Relaxed structures: RaAs2O6

Films of RaAs2O6 were cut with (11-20) or (10-11) faces. Each has the bulk's composition, and bare surfaces. Indices refer to the conventional cell of the ordered crystal (P-31m). The in-plane lattice was held at the bulk's, and all atoms relaxed.

RaAs2O6 (P-31m), relaxed in r2SCAN+D3(BJ)-ATM:
{"group": "P-31m", "cell": {"a": 4.901, "c": 6.033}, "sites": [["As", "2d", "1/3", "2/3", 0.5], ["O", "6k", 0, 0.3889, 0.3268], ["Ra", "1a", 0, 0, 0]]}

The (11-20) surface of RaAs2O6 (P-31m), 9.9 Å film, relaxed in HSE06:
36
Lattice="6.0355 0 0 0 8.4774 0 0 0 22.3118" pbc="T T F"
O 2.274 2.438 6.383
O 2.274 6.039 6.383
Ra 0.41 4.239 7.186
O 1.566 0 7.283
O 3.891 0 7.528
As 2.713 1.388 7.571
As 2.713 7.09 7.571
O 4.052 2.42 8.43
O 4.052 6.058 8.43
O 1.882 1.724 9.094
O 1.882 6.753 9.094
O 2.111 4.239 9.308
Ra 5.863 0 9.653
As 3.099 2.834 9.942
As 3.099 5.643 9.942
O 4.161 4.239 10.466
O 3.992 1.551 10.863
O 3.992 6.926 10.863
O 2.043 2.688 11.448
O 2.043 5.79 11.448
O 1.874 0 11.845
As 2.937 1.404 12.37
As 2.937 7.073 12.37
Ra 0.173 4.239 12.659
O 3.925 0 13.003
O 4.154 2.515 13.217
O 4.154 5.963 13.217
O 1.984 1.819 13.882
O 1.984 6.658 13.882
As 3.322 2.851 14.741
As 3.322 5.626 14.741
O 2.144 4.239 14.784
O 4.47 4.239 15.029
Ra 5.625 0 15.126
O 3.762 1.801 15.929
O 3.762 6.677 15.929

The (11-20) surface of RaAs2O6 (P-31m), 9.9 Å film, relaxed in r2SCAN:
36
Lattice="6.0516 0 0 0 8.5059 0 0 0 22.3118" pbc="T T F"
O 2.285 2.465 6.376
O 2.285 6.041 6.376
Ra 0.365 4.253 7.236
O 1.573 0 7.251
O 3.92 0 7.518
As 2.726 1.395 7.55
As 2.726 7.111 7.55
O 4.092 2.431 8.427
O 4.092 6.075 8.427
O 1.896 1.728 9.086
O 1.896 6.778 9.086
O 2.126 4.253 9.307
Ra 5.882 0 9.647
As 3.12 2.843 9.938
As 3.12 5.663 9.938
O 4.195 4.253 10.469
O 4.011 1.556 10.869
O 4.011 6.95 10.869
O 2.04 2.697 11.442
O 2.04 5.809 11.442
O 1.856 0 11.842
As 2.932 1.41 12.374
As 2.932 7.096 12.374
Ra 0.17 4.253 12.665
O 3.926 0 13.005
O 4.156 2.525 13.226
O 4.156 5.981 13.226
O 1.96 1.822 13.885
O 1.96 6.684 13.885
As 3.326 2.858 14.761
O 2.132 4.253 14.794
As 3.326 5.648 14.761
Ra 5.686 0 15.076
O 4.478 4.253 15.061
O 3.767 1.788 15.935
O 3.767 6.718 15.935

The (11-20) surface of RaAs2O6 (P-31m), 9.9 Å film, relaxed in r2SCAN+D3(BJ)-ATM:
36
Lattice="6.033 0 0 0 8.4906 0 0 0 22.3118" pbc="T T F"
O 2.293 2.466 6.38
O 2.293 6.025 6.38
O 1.578 0 7.249
Ra 0.356 4.245 7.248
O 3.921 0 7.524
As 2.728 1.393 7.551
As 2.728 7.097 7.551
O 4.093 2.428 8.432
O 4.093 6.062 8.432
O 1.899 1.721 9.085
O 1.899 6.769 9.085
O 2.127 4.245 9.304
Ra 5.871 0 9.654
As 3.117 2.837 9.939
As 3.117 5.653 9.939
O 4.19 4.245 10.474
O 4.002 1.55 10.875
O 4.002 6.941 10.875
O 2.031 2.696 11.437
O 2.031 5.795 11.437
O 1.843 0 11.838
As 2.916 1.408 12.372
As 2.916 7.083 12.372
Ra 0.162 4.245 12.658
O 3.906 0 13.008
O 4.134 2.524 13.227
O 4.134 5.967 13.227
O 1.941 1.817 13.88
O 1.941 6.674 13.88
As 3.305 2.852 14.76
O 2.112 4.245 14.788
As 3.305 5.639 14.76
Ra 5.677 0 15.064
O 4.455 4.245 15.063
O 3.74 1.78 15.932
O 3.74 6.711 15.932

The (10-11) surface of RaAs2O6 (P-31m), 10.4 Å film, relaxed in r2SCAN+D3(BJ)-ATM:
27
Lattice="4.9021 0 0 -2.451 7.3769 0 0 0 22.2027" pbc="T T F"
O -0.256 4.151 6.439
O -1.532 6.545 6.698
As -0.081 5.579 7.293
O 0.893 7.116 7.325
Ra 2.502 2.479 7.5
O 1.478 4.971 8.126
As 2.408 6.544 8.234
O 0.513 0.878 8.7
O -1.024 5.541 8.786
O 1.869 6.625 9.996
O 3.387 1.841 10.085
As -0.003 0.886 10.514
O 0.953 2.402 10.875
Ra 0 4.97 11.101
O 1.498 0.161 11.327
As 2.454 1.676 11.688
O 3.966 0.721 12.118
O 3.033 3.314 12.207
O 1.024 4.399 13.417
O 1.938 1.684 13.503
As 2.494 3.395 13.968
O -1.478 4.968 14.077
Ra 4.852 0.083 14.702
O -0.893 2.823 14.878
As 0.081 4.36 14.91
O 1.532 3.394 15.504
O 0.256 5.788 15.764
